Relaxed structures from a DFT study of Sn substituting for Co at the Σ11 (113)[1-10] symmetric tilt grain boundary in fluorite CoSi2

They can include metastable forms and reference structures, such as a clean host or a free molecule. Learned potentials proposed many of the starting structures, and made any amorphous part.

A periodic cell (Co59Si120Sn), relaxed in r2SCAN with the first 26 atoms held:
180
Lattice="9.3966 6.233 0 -5.638 6.233 0 0 0 24.167" pbc="T T T"
Si -1.751 3.025 0.036
Si 1.753 2.995 0.038
Si 3.632 9.229 0.038
Si 0.128 9.258 0.036
Si -3.774 4.719 1.103
Si 3.744 4.719 1.103
Si 0.012 4.784 1.135
Si 1.891 11.017 1.135
Si -1.89 6.442 1.382
Si 5.627 6.442 1.382
Si 0.009 0.153 1.489
Si 1.889 6.386 1.489
Si 1.903 6.186 22.574
Si 3.783 12.419 22.574
Si -1.891 6.326 22.694
Si 5.626 6.326 22.694
Co -0.003 2.228 22.853
Co 1.876 8.461 22.853
Si -3.765 4.527 23.04
Si 3.752 4.527 23.04
Si -0.001 4.692 23.037
Si 1.878 10.925 23.037
Co -3.831 6.83 24.094
Co 3.687 6.83 24.094
Co 0.06 6.886 24.142
Co 7.578 6.886 24.142
Co 1.87 4.043 2.046
Co -1.873 4.106 2.022
Co 5.644 4.107 2.023
Co 3.749 10.277 2.046
Si 1.882 1.765 2.277
Si 0.001 8.03 2.275
Si 3.764 7.999 2.278
Si 7.517 8.031 2.275
Si -0.012 3.486 3.273
Si 3.769 3.484 3.258
Si 1.868 9.72 3.274
Si 5.648 9.718 3.258
Co -1.874 7.441 3.437
Co 5.645 7.442 3.44
Co -0.003 1.213 3.47
Co 1.88 7.447 3.47
Si -1.876 5.201 4.035
Si 1.879 5.194 4.03
Si 5.642 5.201 4.035
Si 3.758 11.427 4.031
Si -3.752 6.876 4.698
Si -0.005 6.887 4.718
Si 3.767 6.877 4.702
Si 7.513 6.889 4.726
Co -3.755 4.628 5.224
Co -0.002 4.633 5.234
Co 3.762 4.628 5.224
Co 1.88 10.868 5.236
Si -0.005 2.33 5.532
Si -1.873 8.555 5.52
Si 1.88 8.563 5.53
Si 5.648 8.557 5.524
Si -1.881 4.059 6.409
Si 1.881 4.051 6.393
Si 5.638 4.056 6.402
Si 3.763 10.286 6.396
Co 1.879 1.745 6.692
Co 0.001 7.994 6.728
Co 3.766 7.98 6.698
Co 7.518 7.997 6.742
Si -3.761 5.737 7.21
Si 0.007 5.739 7.214
Si 3.754 5.737 7.207
Si 7.532 5.741 7.215
Si 0.007 1.192 7.918
Si -1.885 7.417 7.904
Si 1.888 7.419 7.901
Si 5.636 7.425 7.918
Co -1.879 5.184 8.465
Co 1.88 5.174 8.457
Co 5.639 5.179 8.461
Co 3.769 11.41 8.464
Si 1.885 2.858 8.631
Si 3.776 9.095 8.636
Si -1.88 2.898 8.705
Si -0.004 9.127 8.688
Si -3.676 4.598 9.65
Si -0.067 4.619 9.628
Si 3.829 4.59 9.628
Si 1.827 10.845 9.611
Co 1.91 8.559 9.938
Co 0.035 2.339 9.962
Co -1.902 8.502 9.95
Co 5.62 8.515 9.985
Si -0.01 0.063 10.431
Si 1.863 6.285 10.427
Si 5.661 6.196 10.469
Si -1.871 6.137 10.564
Co 1.877 4.011 10.714
Co 3.779 10.245 10.721
Si 1.885 1.545 10.906
Si 3.752 7.797 10.919
Si 0.007 7.92 10.874
Si 7.542 7.977 10.927
Co 7.639 5.634 11.943
Si 3.646 3.169 12.018
Co -3.795 5.587 12.037
Co 3.656 5.565 11.989
Co 0.064 5.669 11.973
Si 1.995 9.435 12.02
Si 0.138 3.271 12.083
Si 5.516 9.455 12.09
Si 5.661 6.059 13.036
Si -0.004 7.788 13.1
Si 1.891 1.478 13.168
Si 3.722 7.673 13.186
Si 7.558 7.765 13.155
Si -1.87 6.029 13.436
Si 1.813 6.133 13.529
Si 3.816 12.377 13.525
Co 0.03 2.21 14.1
Si 3.506 4.417 14.117
Co 5.626 8.299 14.087
Co -1.878 8.386 14.084
Co 1.867 8.456 14.099
Si 2.124 10.707 14.098
Si -3.744 4.423 14.341
Si -0.012 4.483 14.355
Si -1.853 2.772 15.33
Si 1.895 2.758 15.368
Si -0.027 8.74 15.38
Si 3.745 9.007 15.352
Co -1.891 5.032 15.512
Co 1.878 5.057 15.549
Sn 5.631 5.1 15.473
Co 3.776 11.289 15.536
Si 0.039 1.102 16.108
Si -1.91 7.252 16.13
Si 1.877 7.313 16.126
Si 5.644 7.572 16.238
Si -3.748 5.592 16.825
Si -0.02 5.563 16.8
Si 3.539 5.691 17.01
Si 7.749 5.713 16.968
Co 1.888 1.62 17.34
Co -0.011 7.785 17.373
Co 3.745 7.896 17.366
Co 7.542 7.904 17.351
Si 1.858 3.896 17.645
Si -1.88 3.959 17.639
Si 3.783 10.166 17.649
Si 5.625 3.74 17.86
Si 0.019 2.203 18.536
Si -1.902 8.38 18.556
Si 1.879 8.404 18.554
Si 5.65 8.452 18.582
Co 0.005 4.504 18.823
Co 1.863 10.74 18.808
Co -3.759 4.503 18.856
Co 3.763 4.478 18.855
Si -3.77 6.75 19.346
Si 0.002 6.727 19.383
Si 3.758 6.759 19.376
Si 7.525 6.769 19.364
Si -1.872 5.059 20.052
Si 1.871 5.056 20.06
Si 5.644 5.079 20.088
Si 3.753 11.294 20.052
Co -0.002 1.071 20.598
Co -1.882 7.293 20.61
Co 1.883 7.302 20.604
Co 5.642 7.305 20.6
Si 3.758 3.342 20.842
Si -0.01 3.388 20.77
Si 1.876 9.622 20.773
Si 5.645 9.599 20.838
Si 1.947 1.621 21.778
Si -0.079 7.875 21.796
Si 3.832 7.862 21.784
Si 7.439 7.883 21.799
Co 1.85 3.908 22.084
Co -1.855 3.962 22.099
Co 5.662 3.959 22.098
Co 3.729 10.146 22.082

A periodic cell (Co59Si120Sn), relaxed in r2SCAN with the first 26 atoms held:
180
Lattice="9.3966 6.233 0 -5.638 6.233 0 0 0 24.167" pbc="T T T"
Si -1.751 3.025 0.036
Si 1.753 2.995 0.038
Si 3.632 9.229 0.038
Si 0.128 9.258 0.036
Si -3.774 4.719 1.103
Si 3.744 4.719 1.103
Si 0.012 4.784 1.135
Si 1.891 11.017 1.135
Si -1.89 6.442 1.382
Si 5.627 6.442 1.382
Si 0.009 0.153 1.489
Si 1.889 6.386 1.489
Si 1.903 6.186 22.574
Si 3.783 12.419 22.574
Si -1.891 6.326 22.694
Si 5.626 6.326 22.694
Co -0.003 2.228 22.853
Co 1.876 8.461 22.853
Si -3.765 4.527 23.04
Si 3.752 4.527 23.04
Si -0.001 4.692 23.037
Si 1.878 10.925 23.037
Co -3.831 6.83 24.094
Co 3.687 6.83 24.094
Co 0.06 6.886 24.142
Co 7.578 6.886 24.142
Co -1.873 4.108 2.024
Co 5.644 4.108 2.027
Co 3.749 10.277 2.047
Co 1.869 4.048 2.052
Si 1.877 1.769 2.278
Si -0.004 8.032 2.275
Si 3.76 8 2.282
Si 7.516 8.032 2.276
Si -0.014 3.489 3.283
Si 3.765 3.493 3.266
Si 1.869 9.72 3.269
Si 5.648 9.719 3.26
Co -1.883 7.443 3.432
Co 5.643 7.442 3.443
Co -0.007 1.213 3.471
Co 1.874 7.445 3.474
Si -1.879 5.198 4.039
Si 1.873 5.19 4.046
Si 5.64 5.204 4.032
Si 3.759 11.429 4.024
Si -3.76 6.878 4.702
Si -0.02 6.873 4.696
Si 3.768 6.877 4.697
Si 7.513 6.883 4.72
Co -3.754 4.627 5.228
Co 3.762 4.633 5.247
Co 1.88 10.856 5.246
Co -0.012 4.625 5.258
Si -0.016 2.321 5.538
Si -1.906 8.55 5.503
Si 1.868 8.562 5.518
Si 5.657 8.55 5.521
Si -1.895 4.031 6.432
Si 1.875 4.056 6.426
Si 5.647 4.055 6.38
Si 3.765 10.299 6.378
Co 1.868 1.752 6.706
Co -0.051 7.961 6.715
Co 3.778 7.973 6.72
Co 7.513 7.968 6.755
Si -3.762 5.73 7.209
Si 3.791 5.707 7.249
Si 7.543 5.722 7.214
Si -0.039 5.692 7.253
Si 1.876 7.298 7.699
Si 0.013 1.208 7.933
Si -1.955 7.333 7.922
Si 5.66 7.356 7.936
Co -1.905 5.134 8.528
Co 1.884 5.21 8.531
Si -0.436 9.152 8.522
Si 4.05 9.171 8.546
Co 3.815 11.438 8.507
Co 5.662 5.117 8.566
Si -1.888 2.85 8.734
Si 1.85 2.857 8.663
Si -3.701 4.561 9.741
Si -0.073 4.592 9.662
Si 7.559 5.154 9.71
Si 3.805 4.6 9.757
Sn 1.718 8.777 9.853
Co 0.02 2.331 10.001
Co -1.968 8.46 9.994
Co 5.594 8.458 10.017
Si 0.08 0.065 10.55
Si -1.943 6.046 10.648
Si 1.88 6.178 10.609
Si 5.606 6.09 10.727
Co 3.648 10.151 10.712
Co 1.861 3.959 10.776
Si 1.861 1.563 11.005
Si -0.212 7.705 11.03
Si 3.803 7.665 11.023
Si 7.531 7.962 10.968
Co 7.608 5.745 12.043
Si 0.09 3.238 12.145
Si 3.621 3.194 12.14
Co -3.809 5.578 12.093
Co 0.065 5.618 12.093
Si 5.535 9.462 12.118
Co 3.718 5.523 12.166
Si 2.12 9.704 12.375
Si 0.047 7.786 13.232
Si 7.536 7.801 13.212
Si 1.875 1.466 13.261
Si 3.75 7.696 13.266
Si -1.864 6.045 13.535
Si 1.875 6.1 13.648
Si 5.665 6.059 13.55
Si 3.752 12.355 13.641
Co -1.87 8.372 14.144
Co 5.631 8.396 14.136
Co 0.016 2.211 14.171
Co 1.904 8.468 14.18
Si 3.763 4.446 14.422
Si -3.761 4.465 14.405
Si 0.006 4.484 14.418
Si 1.886 10.737 14.563
Si -1.885 2.769 15.392
Si 1.9 2.772 15.404
Si -0.014 9.007 15.405
Si 3.794 9.011 15.424
Co -1.882 5.041 15.579
Co 1.885 5.044 15.621
Co 5.629 5.055 15.602
Co 3.777 11.291 15.635
Si 0.01 1.075 16.172
Si -1.876 7.285 16.169
Si 1.889 7.297 16.173
Si 5.64 7.297 16.167
Si -0.005 5.608 16.841
Si -3.74 5.603 16.872
Si 3.763 5.605 16.873
Si 7.518 5.628 16.878
Co 1.891 1.626 17.371
Co 0.002 7.859 17.361
Co 3.768 7.861 17.376
Co 7.519 7.867 17.361
Si -1.883 3.934 17.663
Si 1.889 3.923 17.674
Si 5.632 3.929 17.677
Si 3.771 10.161 17.686
Si 0.005 2.201 18.535
Si 1.881 8.431 18.538
Si -1.871 8.427 18.55
Si 5.647 8.428 18.552
Co 0.001 4.506 18.835
Co 1.881 10.736 18.843
Co -3.75 4.491 18.883
Co 3.762 4.49 18.881
Si -3.763 6.746 19.355
Si 0.009 6.748 19.352
Si 3.755 6.744 19.358
Si 7.527 6.75 19.353
Si -1.868 5.062 20.061
Si 1.875 5.06 20.054
Si 5.646 5.061 20.063
Si 3.758 11.293 20.058
Co 0.001 1.073 20.601
Co -1.875 7.295 20.604
Co 1.881 7.304 20.602
Co 5.644 7.295 20.604
Si 3.765 3.347 20.842
Si -0.006 3.387 20.774
Si 1.873 9.618 20.778
Si 5.646 9.581 20.842
Si 1.952 1.625 21.776
Si -0.078 7.878 21.793
Si 3.832 7.857 21.776
Si 7.439 7.879 21.797
Co 1.85 3.908 22.088
Co -1.854 3.96 22.103
Co 5.662 3.959 22.104
Co 3.73 10.141 22.09

A periodic cell (Co59Si120Sn), relaxed in r2SCAN with the first 26 atoms held:
180
Lattice="9.3966 6.233 0 -5.638 6.233 0 0 0 24.167" pbc="T T T"
Si -1.751 3.025 0.036
Si 1.753 2.995 0.038
Si 3.632 9.229 0.038
Si 0.128 9.258 0.036
Si -3.774 4.719 1.103
Si 3.744 4.719 1.103
Si 0.012 4.784 1.135
Si 1.891 11.017 1.135
Si -1.89 6.442 1.382
Si 5.627 6.442 1.382
Si 0.009 0.153 1.489
Si 1.889 6.386 1.489
Si 1.903 6.186 22.574
Si 3.783 12.419 22.574
Si -1.891 6.326 22.694
Si 5.626 6.326 22.694
Co -0.003 2.228 22.853
Co 1.876 8.461 22.853
Si -3.765 4.527 23.04
Si 3.752 4.527 23.04
Si -0.001 4.692 23.037
Si 1.878 10.925 23.037
Co -3.831 6.83 24.094
Co 3.687 6.83 24.094
Co 0.06 6.886 24.142
Co 7.578 6.886 24.142
Co 1.869 4.044 2.045
Co -1.875 4.108 2.023
Co 5.644 4.109 2.023
Co 3.75 10.279 2.046
Si 1.879 1.767 2.279
Si -0.003 8.033 2.276
Si 3.762 8.002 2.279
Si 7.513 8.032 2.276
Si -0.016 3.483 3.268
Si 3.766 3.483 3.253
Si 1.868 9.723 3.272
Si 5.645 9.723 3.262
Co -1.878 7.442 3.437
Co 5.641 7.447 3.446
Co -0.007 1.213 3.47
Co 1.876 7.45 3.47
Si -1.888 5.203 4.034
Si 1.87 5.198 4.025
Si 5.639 5.206 4.032
Si 3.756 11.429 4.031
Si -3.757 6.88 4.698
Si -0.01 6.889 4.717
Si 3.762 6.887 4.704
Si 7.508 6.895 4.728
Co -3.762 4.633 5.234
Co -0.015 4.632 5.223
Co 3.753 4.63 5.213
Co 1.878 10.872 5.233
Si -0.016 2.331 5.531
Si -1.881 8.557 5.52
Si 1.873 8.57 5.527
Si 5.64 8.564 5.529
Si 1.865 4.041 6.37
Si -1.887 4.063 6.415
Si 5.633 4.055 6.384
Si 3.755 10.305 6.408
Co 1.869 1.743 6.695
Co -0.006 7.998 6.731
Co 3.752 8 6.713
Co 7.511 8.003 6.752
Si -3.771 5.738 7.224
Si -0.019 5.743 7.194
Si 7.526 5.749 7.204
Si 3.743 5.766 7.161
Si -0.004 1.201 7.931
Si -1.894 7.406 7.898
Si 1.878 7.436 7.907
Si 5.624 7.442 7.923
Co 1.845 5.167 8.423
Co 5.629 5.182 8.444
Co -1.882 5.183 8.481
Co 3.75 11.433 8.493
Si 1.85 2.837 8.64
Si 3.761 9.127 8.648
Si -1.876 2.911 8.71
Si 0.009 9.108 8.692
Si 3.773 4.442 9.323
Si -0.058 4.606 9.638
Si 1.817 10.856 9.609
Si -3.698 4.64 9.658
Co 0.036 2.352 9.996
Co -1.912 8.459 9.951
Co 1.896 8.601 9.983
Co 5.613 8.573 9.984
Si 1.747 6.353 10.317
Si 5.755 6.292 10.387
Si -0.064 0.078 10.477
Si -1.854 6.114 10.596
Co 1.979 4.085 10.734
Co 3.75 10.279 10.773
Si 1.862 1.506 10.914
Si 3.753 7.903 10.94
Si -0.007 7.958 10.947
Si 7.528 8.012 10.952
Co -3.807 5.614 12.044
Co 0.098 5.681 12.006
Co 7.56 5.724 12.022
Si 3.544 2.827 12.117
Si 0.181 3.301 12.109
Sn 3.806 5.392 12.095
Si 5.574 9.535 12.108
Si 1.936 9.592 12.116
Si 1.861 1.416 13.232
Si 0.002 7.783 13.188
Si 3.747 7.899 13.21
Si 7.558 7.855 13.175
Si -1.851 5.991 13.457
Si 3.726 12.338 13.571
Si 1.794 6.205 13.743
Si 5.823 6.183 13.722
Co 0.03 2.222 14.13
Co 5.638 8.438 14.132
Co 1.881 8.488 14.14
Co -1.889 8.291 14.186
Si -3.753 4.496 14.399
Si 0.01 4.477 14.41
Si 1.897 10.726 14.449
Si 3.77 4.268 14.699
Si 1.866 2.728 15.416
Si -1.862 2.776 15.388
Si 0.014 8.97 15.414
Si 3.776 9.03 15.415
Co -1.869 5.042 15.557
Co 1.89 5.034 15.626
Co 5.647 5.036 15.627
Co 3.772 11.303 15.587
Si 0.008 1.075 16.151
Si -1.877 7.26 16.214
Si 1.895 7.305 16.166
Si 5.64 7.304 16.166
Si -3.745 5.596 16.856
Si -0.003 5.6 16.852
Si 3.771 5.62 16.911
Si 7.534 5.618 16.863
Co 7.522 7.866 17.346
Co 1.883 1.615 17.383
Co 0.012 7.847 17.368
Co 3.766 7.871 17.36
Si -1.879 3.932 17.657
Si 1.884 3.909 17.692
Si 5.642 3.913 17.698
Si 3.771 10.173 17.668
Si -0.002 2.195 18.539
Si 1.889 8.432 18.543
Si 5.649 8.428 18.546
Si -1.869 8.42 18.558
Co 0 4.502 18.839
Co 1.89 10.739 18.842
Co -3.749 4.49 18.87
Co 3.763 4.486 18.886
Si 7.527 6.752 19.347
Si -3.765 6.743 19.364
Si 0.011 6.745 19.362
Si 3.756 6.748 19.354
Si -1.87 5.06 20.06
Si 1.876 5.06 20.059
Si 5.651 5.062 20.063
Si 3.763 11.293 20.057
Co -0.001 1.07 20.604
Co -1.875 7.292 20.609
Co 1.884 7.305 20.603
Co 5.644 7.296 20.599
Si 3.765 3.344 20.845
Si -0.008 3.384 20.776
Si 1.877 9.62 20.778
Si 5.644 9.583 20.837
Si 1.952 1.625 21.776
Si -0.077 7.879 21.793
Si 3.834 7.859 21.776
Si 7.438 7.878 21.794
Co 1.85 3.908 22.09
Co -1.855 3.959 22.102
Co 5.663 3.96 22.103
Co 3.731 10.141 22.089

A slab (Co59Si120Sn, net moment 1.2 μB), relaxed in r2SCAN with the first 26 atoms held:
180
Lattice="9.3966 6.233 0 -5.638 6.233 0 0 0 36.9" pbc="T T F"
Si 1.898 6.158 16.86
Si 3.777 12.391 16.86
Si -1.894 6.297 16.988
Si 5.623 6.297 16.988
Co -0.006 2.196 17.152
Co 1.874 8.429 17.152
Si -3.769 4.502 17.34
Si 3.748 4.502 17.34
Si -0.004 4.662 17.339
Si 1.875 10.895 17.339
Co -3.834 6.801 18.39
Co 3.683 6.801 18.39
Co 0.057 6.857 18.439
Co 7.574 6.857 18.439
Si -1.757 2.994 18.504
Si 1.75 2.966 18.503
Si 0.123 9.226 18.504
Si 3.63 9.199 18.503
Si -3.775 4.689 19.567
Si 3.742 4.689 19.567
Si 0.009 4.753 19.599
Si 1.889 10.986 19.599
Si -1.894 6.41 19.857
Si 5.624 6.41 19.857
Si 0.006 0.122 19.954
Si 1.886 6.355 19.954
Sn 7.483 5.593 6.047
Si 1.924 9.14 6.343
Si 0.024 3.367 6.446
Co 0.045 5.595 6.866
Si 1.781 1.795 7.234
Si 0.089 7.87 7.244
Si 7.543 8.204 7.164
Si 3.687 7.851 7.291
Si 5.582 6.131 7.909
Si -1.793 6.129 7.991
Si -5.564 6.18 7.969
Si 1.895 6.216 8.007
Co -1.918 8.378 8.254
Co 5.639 8.388 8.293
Co -0.034 2.17 8.495
Co 1.892 8.484 8.587
Si -3.772 4.401 8.7
Si 3.75 4.38 8.713
Si 1.903 10.711 8.747
Si 0.021 4.432 8.788
Si -1.919 2.726 9.633
Si 1.886 2.723 9.618
Si -0.072 8.953 9.584
Si 3.829 8.978 9.622
Co -1.917 5.009 9.931
Co 1.923 4.992 9.947
Co 5.626 5.014 9.882
Co 3.772 11.25 9.936
Si -1.899 7.284 10.337
Si 5.64 7.279 10.344
Si -0.008 1.032 10.433
Si 1.874 7.232 10.447
Si -0.006 5.573 11.121
Si 7.504 5.574 11.131
Si -3.767 5.571 11.17
Si 3.78 5.569 11.165
Co 1.895 1.594 11.615
Co -0.034 7.824 11.595
Co 3.779 7.827 11.61
Co 7.49 7.819 11.618
Si 5.627 3.883 11.938
Si -1.895 3.874 11.967
Si 1.892 3.878 11.966
Si 3.768 10.117 11.959
Si -0.007 2.161 12.796
Si -1.882 8.396 12.828
Si 1.869 8.394 12.792
Si 5.636 8.395 12.829
Co -0.005 4.468 13.115
Co 1.873 10.698 13.119
Co -3.76 4.453 13.178
Co 3.764 4.455 13.171
Si -3.765 6.716 13.617
Si 0 6.719 13.607
Si 3.752 6.716 13.615
Si 7.518 6.715 13.621
Si -1.874 5.028 14.347
Si 1.87 5.027 14.337
Si 5.644 5.025 14.344
Si 3.746 11.262 14.339
Co -0.004 1.047 14.877
Co -1.879 7.263 14.887
Co 1.874 7.279 14.874
Co 5.635 7.262 14.887
Si 3.762 3.317 15.131
Si -0.01 3.357 15.06
Si 5.641 9.548 15.135
Si 1.869 9.588 15.06
Si 1.947 1.595 16.058
Si 3.823 7.828 16.057
Si 7.436 7.849 16.076
Si -0.08 7.852 16.071
Co -1.856 3.929 16.399
Co 1.845 3.879 16.38
Co 5.661 3.93 16.399
Co 3.725 10.113 16.381
Co 1.869 4.016 20.517
Co -1.876 4.079 20.499
Co 5.641 4.078 20.499
Co 3.748 10.249 20.518
Si 1.879 1.738 20.76
Si -0.006 8 20.757
Si 3.758 7.971 20.759
Si 7.512 8 20.758
Si -0.013 3.453 21.745
Si 3.764 3.459 21.745
Si 1.866 9.687 21.746
Si 5.644 9.693 21.744
Co -0.003 1.18 21.95
Co -1.881 7.415 21.931
Co 1.876 7.413 21.95
Co 5.636 7.415 21.93
Si -1.888 5.171 22.521
Si 1.877 5.164 22.509
Si 5.63 5.171 22.52
Si 3.756 11.397 22.509
Si -3.758 6.849 23.204
Si 3.76 6.849 23.203
Si -0.007 6.861 23.221
Si 7.511 6.862 23.22
Co -3.765 4.593 23.724
Co -0.001 4.601 23.704
Co 3.753 4.593 23.724
Co 1.878 10.835 23.704
Si -0.01 2.302 24.013
Si -1.891 8.521 24.03
Si 1.87 8.535 24.013
Si 5.626 8.521 24.03
Si -1.874 4.028 24.89
Si 1.869 4.01 24.887
Si 5.643 4.027 24.89
Si 3.748 10.242 24.887
Co 1.844 1.705 25.225
Co 3.723 7.938 25.224
Co 0.012 7.976 25.238
Co 7.529 7.976 25.238
Si -3.77 5.705 25.711
Si 0.033 5.729 25.675
Si 3.747 5.705 25.711
Si 7.55 5.729 25.675
Si -1.886 7.408 26.418
Si 5.631 7.408 26.418
Si -0.024 1.167 26.505
Si 1.855 7.4 26.505
Co 1.842 5.126 26.947
Co -1.815 5.177 26.904
Co 5.702 5.177 26.904
Co 3.721 11.359 26.946
Si 1.809 2.824 27.176
Si -1.876 2.875 27.232
Si 0.004 9.108 27.232
Si 3.688 9.057 27.175
Si -3.681 4.613 28.012
Si 3.836 4.613 28.012
Si -0.068 4.551 28.167
Si 1.812 10.784 28.167
Co -1.944 8.599 28.338
Co 5.573 8.599 28.337
Co -0.042 2.299 28.575
Co 1.837 8.533 28.575
Si 0.01 0.061 28.933
Si -1.862 6.331 28.938
Si 1.889 6.294 28.934
Si 5.655 6.331 28.938
Co 1.913 3.967 29.229
Co 3.792 10.201 29.229
Si -0.123 8.046 29.569
Si 7.393 8.048 29.569
Si 1.911 1.695 29.65
Si 3.79 7.928 29.65
Co -3.762 5.688 29.964
Co 3.756 5.688 29.964
Si 3.923 3.506 30.415
Si 5.802 9.738 30.415

A slab (Co59Si120Sn, net moment 0.8 μB), relaxed in r2SCAN with the first 26 atoms held:
180
Lattice="9.3966 6.233 0 -5.638 6.233 0 0 0 36.9" pbc="T T F"
Si 1.898 6.158 16.86
Si 3.777 12.391 16.86
Si -1.894 6.297 16.988
Si 5.623 6.297 16.988
Co -0.006 2.196 17.152
Co 1.874 8.429 17.152
Si -3.769 4.502 17.34
Si 3.748 4.502 17.34
Si -0.004 4.662 17.339
Si 1.875 10.895 17.339
Co -3.834 6.801 18.39
Co 3.683 6.801 18.39
Co 0.057 6.857 18.439
Co 7.574 6.857 18.439
Si -1.757 2.994 18.504
Si 1.75 2.966 18.503
Si 0.123 9.226 18.504
Si 3.63 9.199 18.503
Si -3.775 4.689 19.567
Si 3.742 4.689 19.567
Si 0.009 4.753 19.599
Si 1.889 10.986 19.599
Si -1.894 6.41 19.857
Si 5.624 6.41 19.857
Si 0.006 0.122 19.954
Si 1.886 6.355 19.954
Si -0.046 3.308 6.502
Si 1.834 9.541 6.502
Co 0.043 5.592 6.836
Co 7.56 5.592 6.836
Si 0.108 7.9 7.226
Si 7.625 7.9 7.226
Si 1.733 1.738 7.258
Si 3.613 7.971 7.258
Si -1.783 6.137 7.972
Si 5.734 6.137 7.972
Si -5.604 6.228 7.971
Si 1.913 6.227 7.971
Co -1.922 8.365 8.243
Co 5.595 8.365 8.243
Co -0.018 2.237 8.615
Co 1.861 8.47 8.614
Si -3.781 4.382 8.699
Si 3.736 4.382 8.698
Si 0.026 4.478 8.771
Si 1.906 10.71 8.771
Si -1.976 2.723 9.588
Si 1.931 2.734 9.623
Si -0.096 8.956 9.588
Si 3.81 8.967 9.623
Co -1.923 5.003 9.905
Co 1.917 5.004 9.946
Co 5.594 5.003 9.905
Co 3.797 11.236 9.946
Si -1.897 7.275 10.334
Si 5.621 7.275 10.334
Si -0.006 0.995 10.457
Si 1.873 7.229 10.457
Si -0.017 5.571 11.12
Si 7.501 5.571 11.12
Si -3.75 5.572 11.176
Si 3.768 5.572 11.176
Co 1.9 1.593 11.616
Co -0.039 7.819 11.598
Co 3.779 7.826 11.616
Co 7.478 7.818 11.598
Si -1.896 3.873 11.955
Si 1.89 3.88 11.966
Si 5.622 3.873 11.955
Si 3.769 10.113 11.966
Si -0.013 2.16 12.794
Si -1.883 8.397 12.834
Si 1.866 8.393 12.794
Si 5.634 8.397 12.834
Co -0.008 4.466 13.11
Co 1.871 10.7 13.11
Co -3.758 4.452 13.177
Co 3.759 4.452 13.177
Si -3.767 6.714 13.621
Si 0 6.715 13.613
Si 3.751 6.714 13.621
Si 7.517 6.715 13.613
Si -1.875 5.024 14.346
Si 1.865 5.026 14.338
Si 5.642 5.024 14.346
Si 3.744 11.259 14.338
Co -0.007 1.048 14.875
Co -1.88 7.261 14.885
Co 1.873 7.281 14.874
Co 5.638 7.261 14.884
Si 3.762 3.315 15.136
Si -0.011 3.358 15.059
Si 5.642 9.548 15.136
Si 1.868 9.59 15.059
Si 1.946 1.595 16.057
Si 3.825 7.829 16.056
Si 7.436 7.85 16.076
Si -0.081 7.85 16.075
Co -1.856 3.929 16.399
Co 1.845 3.88 16.38
Co 5.661 3.929 16.399
Co 3.724 10.113 16.38
Co 1.869 4.015 20.516
Co -1.878 4.077 20.497
Co 5.642 4.078 20.5
Co 3.748 10.251 20.52
Si 1.874 1.736 20.763
Si -0.007 8 20.758
Si 3.764 7.972 20.762
Si 7.513 7.998 20.757
Si -0.014 3.444 21.736
Si 3.765 3.456 21.738
Si 5.644 9.691 21.746
Si 1.868 9.691 21.752
Co -1.886 7.414 21.932
Co 1.879 7.416 21.944
Co 5.643 7.415 21.936
Co -0.007 1.175 21.953
Si -1.896 5.17 22.519
Si 1.88 5.163 22.509
Si 5.638 5.172 22.521
Si 3.754 11.395 22.519
Si 3.763 6.849 23.206
Si -3.762 6.852 23.221
Si -0.004 6.854 23.204
Si 7.514 6.863 23.239
Co -3.769 4.591 23.726
Co -0.007 4.59 23.684
Co 3.76 4.593 23.709
Co 1.88 10.838 23.72
Si -0.012 2.297 24.017
Si -1.902 8.523 24.027
Si 1.884 8.535 24.009
Si 5.642 8.521 24.038
Si -1.874 4.01 24.879
Si 1.871 3.992 24.864
Si 5.638 4.031 24.895
Si 3.749 10.256 24.908
Co 1.828 1.714 25.249
Co 0.017 7.977 25.207
Co 3.743 7.951 25.221
Co 7.54 7.969 25.272
Si 0.014 5.732 25.642
Si -3.779 5.704 25.716
Si 3.763 5.705 25.703
Si 7.535 5.719 25.71
Si -1.885 7.377 26.365
Si 5.631 7.395 26.438
Si 1.863 7.411 26.472
Si -0.014 1.183 26.556
Co -1.825 5.145 26.882
Co 1.854 5.142 26.863
Co 5.666 5.161 26.931
Co 3.721 11.373 26.982
Si 0.022 9.103 27.212
Si 3.695 9.058 27.182
Si -1.866 2.865 27.276
Si 1.823 2.853 27.253
Si 3.748 4.543 28.042
Si -3.677 4.603 28.031
Si 0.012 4.563 28.069
Si 1.797 10.772 28.182
Co -1.879 8.512 28.274
Co 5.561 8.578 28.364
Co 1.854 8.512 28.559
Co -0.033 2.352 28.696
Si 1.879 6.229 28.848
Si -1.844 6.282 28.91
Si 5.595 6.302 28.947
Si 0.055 0.076 28.964
Co 3.787 10.183 29.255
Si 1.999 1.744 29.631
Si 7.37 8.028 29.606
Si -0.098 8.058 29.556
Si 3.742 7.883 29.669
Co 3.676 5.617 30.011
Co -3.718 5.687 29.975
Si 3.755 3.378 30.349
Si 5.808 9.733 30.421
Sn 0.849 4.198 30.775
